Relaxed point defects in La4O4SeS2 (Amm2)

Each is one defect in a periodic cell, named by the atoms that it adds and removes. Nearby atoms may have rearranged, and its site needn't be the most stable one. Unless it was free, the lattice is the bulk crystal's, which may come from another functional.

S in place of one La atom (La19O20S11Se5, charge -4, atomic moments summing to 0.7 μB), loosely relaxed in r2SCAN:
55
Lattice="-8.5313 -2.0338 6.513 -8.5313 -2.0338 -6.513 8.5313 -8.1352 0" pbc="T T T"
La -4.246 -6.197 -6.422
O -4.22 -8.181 -5.061
O -4.265 -4.141 -5.129
La -1.987 -8.188 -4.15
La -6.445 -4.121 -4.145
Se -0.172 -6.166 -2.483
Se -8.549 -6.086 -2.496
Se -8.391 -2.056 -2.517
S -3.19 -2.087 -2.067
S -5.375 -6.089 -1.993
S -3.226 -6.116 -2.026
S -5.366 -2.051 -2.026
S -2.659 -10.144 -1.858
S 2.906 -6.138 -1.906
S -5.979 -9.575 -1.577
La -8.429 -8.159 -0.051
La 0.034 -8.201 -0.008
La -12.791 -4.071 0.034
La -8.517 -4.05 -0.014
La 0.021 -4.117 -0.042
La 4.236 -8.192 0.097
La -4.203 -8.103 0.136
La -4.309 -4.018 0.122
O 2.106 -7.949 0.913
O -6.444 -4.311 0.877
O -0.233 -10.189 0.992
O -10.597 -8.214 1.038
O 6.53 -8.103 1.036
O -8.42 -10.185 1.13
O -2.118 -8.089 1.125
O -8.565 -6.15 1.13
O -10.668 -4.155 1.097
O -2.042 -4.082 1.059
O 2.119 -4.123 1.103
O 0.076 -2.039 1.074
O -6.378 -8.08 1.217
O -0.022 -6.121 1.157
O -14.886 -4.095 1.152
O -3.987 -2.027 1.216
O -4.251 -10.172 1.4
O -4.243 -6.066 1.434
La -2.016 -2.004 2.327
La -2.023 -10.199 2.373
La -6.422 -10.141 2.405
La -10.58 -6.153 2.362
La 2.04 -6.202 2.36
La -2.064 -6.082 2.409
La -6.498 -6.026 2.389
Se -8.656 -4.201 4.045
Se -0.599 -8.093 4.166
S 2.515 -9.525 4.324
S -3.42 -8.158 4.441
S -3.21 -4.14 4.528
S -5.333 -4.309 4.603
La -8.363 -2.028 6.373

S in place of one O atom (La20O19S11Se5, charge +2), loosely relaxed in r2SCAN:
55
Lattice="-8.5313 -2.0338 6.513 -8.5313 -2.0338 -6.513 8.5313 -8.1352 0" pbc="T T T"
La -0.059 -10.174 -6.468
La -4.306 -6.113 -6.392
O -0.042 -8.169 -5.255
O -4.357 -8.153 -5.085
O -4.255 -4.072 -5.119
La -2.162 -8.122 -4.061
La -6.429 -4.099 -4.102
Se -8.492 -6.105 -2.42
Se -0.08 -6.094 -2.418
S -4.551 -1.984 -2.226
S -3.765 -10.188 -2.108
S -5.364 -6.093 -1.951
S -1.014 -10.169 -1.861
S -11.564 -6.103 -1.876
S -3.211 -6.078 -1.933
S 3.02 -6.108 -1.902
S -5.9 -10.141 -1.8
S -2.373 -2.057 -1.763
Se -7.231 -2.039 -1.747
La -8.583 -8.199 0.022
La -0.061 -7.951 -0.008
La -8.572 -4.261 -0.013
La -0.07 -4.001 0.041
La -4.32 -8.118 0.098
La -12.836 -4.065 0.135
La -4.299 -4.071 0.127
La 4.224 -8.134 0.153
O -10.68 -8.163 1.149
O -2.105 -8.231 1.137
O -6.473 -8.117 1.141
O 2.058 -4.062 1.132
O 2.002 -8.225 1.2
O 6.361 -8.121 1.205
O -8.589 -6.151 1.193
O -0.059 -6.053 1.194
O -14.977 -4.082 1.18
O -2.169 -4.076 1.184
O -10.608 -3.956 1.207
O -6.519 -3.983 1.156
O -0.042 -1.997 1.278
O -4.335 -10.126 1.401
O -4.306 -6.096 1.424
O -4.293 -2.053 1.428
La -6.494 -10.134 2.411
La -10.633 -6.108 2.441
La -6.499 -6.102 2.436
La 1.993 -6.101 2.447
La -2.117 -6.104 2.457
La -2.105 -2.051 2.463
La -2.358 -10.179 2.592
La -6.309 -2.022 2.575
Se -0.26 -8.24 4.01
Se -8.24 -4.007 4.086
S -5.194 -4.07 4.541
S -3.355 -8.131 4.566

S in place of one O atom (La20O19S11Se5, charge +4), loosely relaxed in r2SCAN:
55
Lattice="-8.5313 -2.0338 6.513 -8.5313 -2.0338 -6.513 8.5313 -8.1352 0" pbc="T T T"
La -4.271 -6.092 -6.448
O -4.263 -8.133 -5.194
La -6.391 -4.005 -4.157
La -2.074 -8.142 -4.101
La -10.318 -4.022 -4.026
Se -8.386 -6.098 -2.468
Se -0.079 -6.056 -2.478
Se -8.407 -2.048 -2.476
S -5.278 -10.219 -2.068
S -3.283 -6.109 -2.09
S -3.134 -10.21 -2.021
S -5.433 -6.124 -1.985
S -5.109 -2.023 -2.015
S -10.51 -6.095 -1.758
S -2.971 -2.03 -1.821
La -0.015 -8.124 -0.078
La 4.309 -7.939 -0.082
La -8.515 -12.135 0.008
La -4.29 -8.17 0.008
La -8.582 -8.147 -0.02
La -4.261 -4.228 -0.019
La 0.03 -4.107 0.021
La -8.567 -4.03 -0.006
La -12.761 -3.991 0.091
O 2.228 -8.26 1.048
O -2.112 -8.104 1.027
O -10.677 -8.156 1.107
O 6.331 -8.241 1.125
O -6.45 -8.13 1.066
O -8.516 -6.068 1.129
O 0.013 -6.115 1.138
O -14.929 -4.002 1.109
O -6.344 -3.92 1.105
O 0.06 -2.016 1.137
O -8.578 -10.169 1.159
O -0.046 -10.134 1.162
O 2.122 -4.096 1.158
O -10.638 -4.018 1.192
O -2.191 -3.968 1.181
O -12.791 -6.076 1.277
O -4.265 -6.125 1.28
O -4.272 -10.133 1.378
La -10.606 -6.139 2.341
La -6.459 -6.137 2.297
La -2.079 -6.12 2.343
La -6.487 -10.134 2.397
La -2.125 -10.077 2.375
La 2.099 -6.162 2.354
La -6.692 -1.953 2.442
Se -0.027 -8.134 4.033
Se -8.531 -4.077 3.994
S -4.705 -4.002 4.003
S -3.272 -8.04 4.446
S -5.429 -8.037 4.494
S -6.518 -3.98 5.039

S in place of one O atom (La20O19S11Se5, charge -2), loosely relaxed in r2SCAN:
55
Lattice="-8.5313 -2.0338 6.513 -8.5313 -2.0338 -6.513 8.5313 -8.1352 0" pbc="T T T"
La -4.236 -6.18 -6.456
O -4.206 -4.113 -5.181
O -4.236 -8.203 -5.067
La -2.02 -8.21 -4.052
La -6.298 -4.093 -4.108
La -10.202 -4 -3.929
Se -8.066 -2.103 -2.451
Se -8.574 -6.194 -2.435
Se -0.407 -6.106 -2.445
S -3.321 -6.119 -2.063
S -5.138 -2.057 -1.999
S -5.517 -6.145 -1.906
S -2.976 -2.047 -1.9
S -2.727 -10.127 -1.708
S -6.3 -10.171 -1.636
S 2.689 -6.11 -1.648
La -0.035 -8.146 -0.067
La -8.42 -8.204 0.04
La -4.27 -8.211 0.014
La 4.282 -8.023 0.031
La -8.543 -4.089 -0.017
La 0.105 -4.125 -0.011
La -16.9 -4.05 0.033
La -12.785 -4.01 -0.036
La -4.244 -4.157 0.056
O -10.607 -8.216 1.049
O -2.003 -4.104 1.042
O -2.137 -8.109 1.089
O 6.564 -8.127 1.116
O -10.656 -4.114 1.098
O -6.482 -4.076 1.1
O -0.097 -10.17 1.152
O 2.022 -8.177 1.177
O -6.369 -8.127 1.238
O 0.033 -6.151 1.191
O -8.509 -6.135 1.154
O -14.827 -4.086 1.154
O 2.184 -4.123 1.186
O 0.175 -2.056 1.158
O -8.435 -10.19 1.271
O -4.269 -10.18 1.393
O -4.279 -6.082 1.37
S -4.228 -2.011 1.818
La -10.597 -6.155 2.349
La -2.143 -10.215 2.352
La 2.076 -6.167 2.425
La -6.46 -6.094 2.432
La -2.081 -6.07 2.351
La -6.391 -10.16 2.498
La -6.787 -2.016 2.567
Se -8.474 -4.102 4.078
Se -0.696 -8.177 4.267
S -3.073 -8.166 4.419
S -3.17 -4.114 4.536
S -5.323 -4.101 4.552

S in place of one O atom (La20O19S11Se5, charge -4), loosely relaxed in r2SCAN:
55
Lattice="-8.5313 -2.0338 6.513 -8.5313 -2.0338 -6.513 8.5313 -8.1352 0" pbc="T T T"
O -4.229 -8.258 -5.068
O -4.201 -4.144 -5.103
La -1.989 -8.243 -4.093
La -6.3 -4.079 -4.134
La -10.166 -4.09 -3.897
Se -8.164 -2.065 -2.566
Se -8.009 -6.11 -2.49
Se -0.004 -6.121 -2.505
S -5.185 -6.118 -2.048
S -2.989 -6.117 -1.89
S 2.987 -6.126 -1.889
S -5.348 -2.051 -1.906
S -3.18 -2.061 -1.909
S -6.049 -10.157 -1.582
S -2.603 -10.122 -1.565
S -11.028 -6.15 -1.603
La -12.796 -4.089 -0.156
La -8.524 -8.163 -0.063
La -16.867 -4.086 -0.07
La -8.722 -4.096 -0.073
La 0.153 -4.07 -0.051
La -4.306 -8.221 0.003
La -0.144 -8.176 -0.049
La -12.752 -8.094 0.001
La 4.282 -8.099 0.113
La -4.278 -4.142 0.114
O -8.485 -10.198 1.129
O -0.16 -10.191 1.127
O -10.618 -8.257 1.138
O 1.993 -8.204 1.129
O 6.546 -8.173 1.097
O -6.44 -8.06 1.146
O -2.193 -8.067 1.12
O -8.572 -6.118 1.121
O 0.001 -6.122 1.12
O 2.198 -4.183 1.122
O -14.843 -4.073 1.136
O -10.747 -4.109 1.127
O -6.545 -4.067 1.106
O -1.995 -4.042 1.125
O 0.16 -2.056 1.131
O -4.325 -10.143 1.41
O -4.302 -6.021 1.443
S -4.266 -2.053 2.013
La -6.448 -10.162 2.381
La -2.227 -10.205 2.378
La -10.611 -6.154 2.379
La 2.073 -6.202 2.406
La -6.543 -6.038 2.421
La -2.071 -6.046 2.402
La -6.899 -2.056 2.618
Se -8.897 -4.087 3.942
Se -0.526 -8.177 4.025
S -3.346 -8.163 4.458
S -5.942 -4.151 4.97

S in place of one O atom (La20O19S11Se5, charge +3, atomic moments summing to 0.7 μB), loosely relaxed in r2SCAN:
55
Lattice="-8.5313 -2.0338 6.513 -8.5313 -2.0338 -6.513 8.5313 -8.1352 0" pbc="T T T"
La -0.055 -10.154 -6.456
La -4.322 -6.121 -6.387
O -0.045 -8.169 -5.252
O -4.355 -8.146 -5.068
O -4.268 -4.077 -5.123
La -6.45 -4.095 -4.102
La -2.155 -8.121 -4.048
Se -8.612 -6.109 -2.403
Se -0.095 -6.089 -2.404
S -4.35 -2.012 -2.293
S -3.685 -10.2 -2.095
S -0.871 -10.167 -1.911
S -5.414 -6.086 -1.925
S -3.264 -6.063 -1.944
S 3.046 -6.118 -1.91
S -5.82 -10.147 -1.83
Se -7.099 -2.033 -1.74
S -2.216 -2.026 -1.654
La -8.591 -8.204 0.02
La -0.037 -7.951 -0.034
La -8.565 -4.257 -0.023
La -4.317 -8.118 0.095
La -12.85 -4.066 0.146
La -0.072 -4.028 0.051
La 4.23 -8.101 0.164
La -4.315 -4.088 0.156
O -10.685 -8.158 1.149
O -2.086 -8.249 1.122
O -6.478 -8.126 1.134
O 2.009 -8.208 1.206
O 6.37 -8.112 1.208
O -8.591 -6.152 1.184
O -0.059 -6.065 1.192
O -14.988 -4.07 1.204
O -2.174 -4.082 1.185
O 2.045 -4.059 1.151
O -6.54 -3.991 1.213
O -10.6 -3.95 1.195
O -0.04 -1.997 1.257
O -4.34 -10.121 1.396
O -4.317 -6.108 1.441
O -4.296 -2.041 1.403
La -6.505 -10.131 2.42
La -6.51 -6.151 2.439
La -10.653 -6.134 2.424
La -2.117 -6.112 2.454
La 1.989 -6.084 2.461
La -2.102 -2.043 2.459
La -2.357 -10.143 2.553
La -6.288 -1.991 2.558
Se -0.22 -8.247 4.005
Se -8.402 -4.017 4.025
S -3.334 -8.143 4.567
S -5.382 -4.069 4.613
S -3.225 -4.07 4.562

S in place of one O atom (La20O19S11Se5, charge +1, atomic moments summing to 0.7 μB), loosely relaxed in r2SCAN:
55
Lattice="-8.5313 -2.0338 6.513 -8.5313 -2.0338 -6.513 8.5313 -8.1352 0" pbc="T T T"
La -4.313 -6.106 -6.397
O -0.066 -8.178 -5.265
O -4.369 -8.152 -5.092
O -4.25 -4.061 -5.121
La -6.434 -4.083 -4.09
La -2.178 -8.14 -4.038
Se -8.419 -6.127 -2.429
Se -0.095 -6.089 -2.429
S -4.614 -1.991 -2.175
S -3.793 -10.181 -2.069
S -5.348 -6.094 -1.962
S -1.162 -10.181 -1.862
S -3.191 -6.075 -1.924
S 2.975 -6.104 -1.899
S -5.99 -10.132 -1.769
S -11.436 -6.1 -1.826
Se -7.106 -2.017 -1.832
S -2.126 -2.054 -1.677
La -8.577 -4.223 -0.068
La -8.6 -8.198 0.025
La -0.083 -7.993 -0.049
La -0.095 -3.995 0.042
La -0.085 -0.02 0.031
La -4.328 -8.133 0.085
La 4.215 -8.148 0.133
La -12.843 -4.054 0.116
La -4.295 -4.041 0.105
O -2.121 -8.242 1.127
O -6.49 -8.117 1.133
O 2.055 -4.052 1.126
O -6.531 -3.974 1.135
O -10.692 -8.166 1.163
O 1.98 -8.227 1.194
O 6.339 -8.116 1.21
O -8.6 -6.123 1.177
O -0.073 -6.077 1.171
O -14.982 -4.089 1.162
O -2.181 -4.074 1.21
O -10.592 -3.948 1.231
O -0.051 -1.993 1.308
O -4.357 -10.135 1.409
O -4.314 -6.1 1.402
O -4.291 -2.042 1.425
La -6.522 -10.149 2.408
La -6.494 -6.105 2.418
La -2.132 -6.11 2.444
La 1.987 -6.101 2.431
La -10.639 -6.101 2.454
La -2.112 -2.035 2.493
La -2.393 -10.193 2.617
La -6.29 -2.009 2.582
Se -0.352 -8.263 3.998
Se -7.986 -4.024 4.173
S -5.116 -4.066 4.497
S -3.397 -8.125 4.551

S in place of one O atom (La20O19S11Se5, charge -1, atomic moments summing to 0.7 μB), loosely relaxed in r2SCAN:
55
Lattice="-8.5313 -2.0338 6.513 -8.5313 -2.0338 -6.513 8.5313 -8.1352 0" pbc="T T T"
La -4.246 -6.138 -6.38
O -4.256 -8.19 -5.065
O -4.226 -4.113 -5.1
La -2.017 -8.213 -4.072
La -6.363 -4.093 -4.108
La -10.237 -4.028 -3.938
Se -0.082 -6.129 -2.461
Se -8.475 -6.16 -2.441
Se -8.219 -2.054 -2.45
S -5.347 -6.137 -1.981
S -3.197 -6.131 -1.99
S -5.224 -2.041 -1.963
S -11.697 -6.149 -1.937
S 3.022 -6.099 -1.912
S -3.066 -2.051 -1.887
S -5.796 -10.167 -1.733
S -2.776 -10.16 -1.75
La -8.486 -8.187 0.008
La -0.088 -8.157 -0.014
La -16.979 -4.068 0.008
La -8.576 -4.079 0.008
La 0.029 -4.109 0.012
La -12.789 -4.032 0.031
La -4.288 -8.202 0.055
La 4.272 -8.063 0.1
La -4.265 -4.16 0.096
O -10.611 -8.202 1.119
O 2.017 -8.151 1.105
O -2.169 -8.122 1.124
O 6.527 -8.13 1.108
O -8.555 -6.134 1.143
O -14.888 -4.093 1.133
O -10.673 -4.108 1.146
O -6.505 -4.087 1.089
O -2.037 -4.092 1.104
O 2.137 -4.14 1.148
O -8.48 -10.193 1.192
O -0.125 -10.177 1.163
O -6.418 -8.127 1.159
O -0.01 -6.138 1.168
O 0.13 -2.051 1.151
O -4.281 -10.179 1.438
O -4.291 -6.094 1.4
S -4.259 -2.035 1.854
La -6.445 -10.181 2.426
La -2.148 -10.191 2.416
La 2.031 -6.194 2.435
La -10.579 -6.132 2.402
La -6.5 -6.083 2.389
La -2.082 -6.094 2.393
La -6.812 -1.993 2.578
Se -0.349 -8.172 4.074
Se -8.514 -4.125 4.079
S -3.338 -8.14 4.485
S -5.312 -4.126 4.568

S in place of one O atom (La20O19S11Se5, charge -3, atomic moments summing to 0.7 μB), relaxed in r2SCAN:
55
Lattice="-8.5313 -2.0338 6.513 -8.5313 -2.0338 -6.513 8.5313 -8.1352 0" pbc="T T T"
O -4.23 -8.245 -5.089
O -4.214 -4.134 -5.133
La -2.003 -8.23 -4.095
La -6.305 -4.091 -4.127
La -10.183 -4.093 -3.901
Se -8.063 -6.11 -2.47
Se -0.003 -6.122 -2.479
Se -8.18 -2.057 -2.466
S -5.197 -6.118 -2.045
S -5.376 -2.047 -1.951
S -3.003 -6.123 -1.91
S 3.001 -6.124 -1.908
S -3.148 -2.065 -1.947
S -2.594 -10.143 -1.664
S -5.97 -10.16 -1.634
S -11.103 -6.157 -1.647
La -12.795 -4.089 -0.124
La -8.528 -8.161 -0.045
La -4.302 -8.201 0.008
La -0.124 -8.161 -0.023
La -12.76 -8.115 0.01
La -16.893 -4.079 -0.044
La -8.698 -4.096 -0.043
La 0.124 -4.087 -0.02
La 4.279 -8.103 0.101
La -4.279 -4.139 0.101
O -8.481 -10.193 1.149
O -10.626 -8.246 1.134
O 2.003 -8.193 1.127
O 6.552 -8.172 1.105
O -6.434 -8.072 1.136
O -2.194 -8.076 1.117
O -8.578 -6.122 1.144
O 2.194 -4.173 1.12
O -14.854 -4.077 1.14
O -10.736 -4.104 1.14
O -6.551 -4.073 1.109
O -2.003 -4.052 1.126
O 0.164 -2.054 1.149
O -0.162 -10.19 1.15
O -0.001 -6.123 1.153
O -4.314 -10.15 1.381
O -4.302 -6.035 1.419
S -4.266 -2.054 1.977
La -6.439 -10.159 2.383
La -2.223 -10.189 2.386
La -10.619 -6.157 2.381
La 2.079 -6.2 2.418
La -6.527 -6.053 2.414
La -2.081 -6.05 2.414
La -6.88 -2.046 2.615
Se -0.475 -8.172 4.039
Se -8.873 -4.091 4.048
S -3.336 -8.164 4.464
S -5.934 -4.136 4.847

S in place of one Se atom (La20O20S11Se4, charge -2), relaxed in r2SCAN:
55
Lattice="-8.5313 -2.0338 6.513 -8.5313 -2.0338 -6.513 8.5313 -8.1352 0" pbc="T T T"
La -4.273 -6.049 -6.454
O -4.294 -8.127 -5.175
O -4.279 -4.043 -5.056
La -2.122 -8.159 -4.092
La -6.488 -4.039 -4.063
Se -8.133 -6.123 -2.463
Se 0.076 -6.076 -2.486
S -0.535 -10.163 -2.413
S -5.192 -6.12 -2.054
S -3.391 -10.171 -2.032
S -5.577 -10.177 -1.931
S -3.005 -6.104 -1.912
S -5.805 -2.014 -1.796
S -11.232 -6.091 -1.662
S -2.278 -2.051 -1.674
La -0.002 -8.177 -0.075
La -8.555 -4.05 -0.093
La 4.261 -8.205 -0.005
La -8.609 -8.122 -0.015
La -4.255 -3.993 0.006
La -0.101 -4.03 0.009
La -0.119 -0.034 0.007
La -4.285 -8.157 0.077
La -12.814 -4.104 0.073
O -6.423 -4.081 1.04
O 2.086 -4.029 1.034
O -2.118 -8.169 1.08
O -6.464 -8.149 1.061
O 2.093 -8.127 1.071
O 6.352 -8.13 1.14
O -0.039 -6.11 1.111
O -15.002 -4.084 1.117
O -8.584 -10.184 1.155
O -10.671 -8.134 1.161
O -8.565 -6.065 1.156
O -2.151 -4.081 1.213
O -10.652 -4.041 1.173
O -8.55 -2.058 1.154
O -0.054 -2.023 1.249
O -4.301 -10.185 1.43
O -4.257 -6.124 1.361
O -4.275 -2.03 1.393
La -6.44 -6.109 2.328
La 2.065 -6.082 2.325
La -6.46 -2.015 2.34
La -6.524 -10.213 2.412
La -2.087 -10.171 2.412
La -10.598 -6.088 2.418
La -2.075 -6.104 2.41
La -2.111 -2.041 2.495
Se -0.133 -8.162 4.037
Se -7.839 -4.063 4.25
S -5.449 -4.052 4.433
S -5.375 -8.119 4.497
S -3.216 -8.136 4.506

S in place of one Se atom (La20O20S11Se4, charge -4), loosely relaxed in r2SCAN:
55
Lattice="-8.5313 -2.0338 6.513 -8.5313 -2.0338 -6.513 8.5313 -8.1352 0" pbc="T T T"
O -4.269 -8.123 -5.12
O -4.278 -3.991 -5.076
La -2.116 -8.177 -4.145
La -6.495 -4.032 -4.063
S -0.344 -10.13 -2.684
Se -8.613 -6.083 -2.528
Se -0.595 -6.103 -2.426
S -3.246 -6.119 -2.076
S -5.336 -10.182 -1.951
S -3.152 -10.166 -1.965
S -11.601 -6.06 -1.936
S -2.795 -1.966 -1.883
S -5.576 -6.132 -1.829
S 2.392 -6.177 -1.583
S -6.085 -2.116 -1.432
La 0.215 -8.168 -0.121
La 4.26 -8.149 -0.116
La -8.371 -3.997 -0.086
La -8.584 -8.137 -0.039
La 0.07 -4.111 -0.042
La 4.266 -4.139 0.016
La -4.221 -4.005 -0.009
La -4.242 -8.146 0.124
La -12.78 -4.033 0.135
O 6.396 -8.144 1.031
O -8.542 -10.162 1.127
O -2.059 -8.16 1.082
O -10.654 -8.081 1.067
O -8.488 -6.081 1.095
O 0.062 -6.146 1.136
O -6.341 -4.131 1.139
O -2.058 -4.117 1.063
O -10.584 -4.002 1.087
O -8.471 -2.03 1.14
O 0.031 -2.028 1.1
O -6.446 -8.19 1.186
O 2.203 -8.138 1.161
O -14.972 -4.04 1.155
O 2.135 -4.012 1.172
O -4.224 -6.161 1.43
O -4.188 -2.066 1.417
O -4.272 -10.166 1.499
La -2.003 -6.155 2.397
La -6.428 -6.124 2.409
La 2.108 -6.108 2.401
La -10.589 -6.021 2.38
La -6.362 -2.038 2.381
La -2.036 -2.031 2.37
La -6.544 -10.193 2.481
La -1.974 -10.139 2.457
Se 0.324 -8.171 3.992
Se -8.149 -4.106 4.014
S -5.261 -4.06 4.514
S -2.801 -8.023 4.706
La -0.077 -10.172 6.443

S in place of one Se atom (La20O20S11Se4, charge -3, atomic moments summing to 0.7 μB), loosely relaxed in r2SCAN:
55
Lattice="-8.5313 -2.0338 6.513 -8.5313 -2.0338 -6.513 8.5313 -8.1352 0" pbc="T T T"
La -4.262 -6.142 -6.459
O -4.273 -8.127 -5.126
O -4.262 -4.023 -5.074
La -2.109 -8.164 -4.13
La -6.473 -4.037 -4.066
S -0.584 -10.169 -2.461
Se -8.465 -6.102 -2.502
Se -0.311 -6.115 -2.518
S -3.299 -10.175 -2.033
S -3.231 -6.126 -2.035
S -5.533 -10.168 -1.874
S -11.513 -6.094 -1.907
S -5.419 -6.125 -1.946
S -2.702 -2.047 -1.819
S 2.682 -6.088 -1.723
S -6.128 -2.036 -1.543
La 0.156 -8.204 -0.099
La 4.264 -8.192 -0.071
La -8.407 -3.994 -0.067
La -8.539 -8.132 0.009
La 0.016 -4.068 -0.041
La -4.234 -3.974 -0.014
La -4.242 -8.162 0.114
La -12.781 -4.044 0.127
O -2.061 -8.177 1.053
O -10.637 -8.106 1.068
O 6.41 -8.135 1.058
O -8.49 -6.07 1.119
O 0.046 -6.129 1.085
O -6.345 -4.101 1.118
O -2.077 -4.099 1.096
O -10.594 -4.025 1.1
O 2.119 -4.01 1.13
O -8.519 -10.186 1.159
O -6.421 -8.175 1.159
O 2.174 -8.132 1.158
O -14.967 -4.055 1.177
O -8.48 -2.035 1.179
O 0.022 -2.016 1.157
O -4.221 -6.137 1.383
O -4.216 -2.048 1.409
O -4.271 -10.177 1.485
La -6.407 -6.113 2.404
La -2.016 -6.144 2.354
La 2.079 -6.107 2.367
La -10.566 -6.042 2.406
La -6.389 -2.028 2.398
La -2.054 -2.029 2.392
La -6.504 -10.178 2.487
La -2.003 -10.169 2.453
Se 0.041 -8.122 3.986
Se -8.07 -4.069 4.056
S -5.188 -4.058 4.488
S -2.995 -8.11 4.585
La -0.046 -10.179 6.474
